Relaxed surfaces of RuAl3 (I4/mmm)

Miller indices refer to the conventional cell with roughly a = 3.8 Å, c = 8.2 Å. A slab's termination, or an adsorbate's site, needn't be the most stable one. Unless it was free, the lattice is the bulk crystal's, which may come from another functional.

A (213) slab (48 Al and 16 Ru atoms), relaxed in r2SCAN:
64
Lattice="4.7309 0 0 -1.6488 16.7965 0 0 0 25.8252" pbc="T T F"
Al 4.24 1.295 6.615
Al 1.656 0.346 7.617
Al 3.296 8.846 7.706
Al 0.609 3.462 8.133
Al 2.125 11.696 8.058
Ru 2.923 2.447 8.255
Ru -0.293 10.855 8.348
Al 2.964 4.917 8.446
Al -0.208 13.287 8.421
Al 0.61 6.089 8.942
Al 2.175 14.409 8.982
Al 0.723 8.685 9.428
Al 3.876 0.216 9.45
Ru 2.922 7.233 9.578
Ru -0.25 15.617 9.602
Al 1.532 1.491 10.038
Al 3.09 9.937 10.113
Al 4.009 2.81 10.419
Al 0.837 11.242 10.443
Ru 1.691 4.051 10.758
Ru 3.242 12.503 10.791
Al 3.973 5.335 11.159
Al 0.783 13.741 11.193
Al 1.521 6.556 11.552
Al 3.064 14.95 11.602
Al -0.723 7.946 11.82
Al 0.819 16.347 11.815
Ru 0.151 0.678 11.991
Ru 1.69 9.079 12.03
Al 2.478 2.152 12.499
Al -0.679 10.565 12.548
Al 0.09 3.446 12.908
Al 1.667 11.857 12.918
Al 2.435 4.739 13.277
Al -0.721 13.152 13.326
Ru 0.067 6.225 13.795
Ru 1.605 14.625 13.834
Al 2.48 7.357 14.005
Al -0.711 15.753 14.01
Al 3.423 0.354 14.224
Al 0.236 8.748 14.273
Al 0.974 1.563 14.632
Al 2.514 9.968 14.666
Ru 3.245 2.801 15.034
Ru 0.065 11.253 15.067
Al 0.919 4.062 15.382
Al 2.478 12.493 15.406
Al 3.397 5.367 15.712
Al 0.224 13.813 15.787
Ru 3.566 8.07 16.247
Ru 0.358 16.483 16.224
Al 1.034 6.618 16.397
Al 2.611 15.087 16.375
Al 4.313 0.894 16.843
Al 1.147 9.215 16.883
Al 1.965 2.017 17.404
Al 3.523 10.386 17.379
Ru 2.049 4.448 17.477
Ru -1.167 12.857 17.57
Al 1.147 11.842 17.692
Al 4.363 3.608 17.768
Al 3.192 6.458 18.119
Al 0.1 14.958 18.208
Al 2.247 14.009 19.21
